Relaxed crystal structures

InPO4 (I-4), relaxed in r2SCAN:
{"group": "I-4", "cell": {"a": 5.218, "c": 7.63}, "sites": [["In", "2a", 0, 0, 0], ["P", "2c", 0, 0.5, 0.25], ["O", "8g", 0.143, 0.301, 0.1379]]}

YPO4 (F-43m), relaxed in r2SCAN:
{"group": "F-43m", "cell": {"a": 8.419}, "sites": [["Y", "4a", 0, 0, 0], ["P", "4c", 0.25, 0.25, 0.25], ["O", "16e", 0.1449, 0.1449, 0.1449]]}
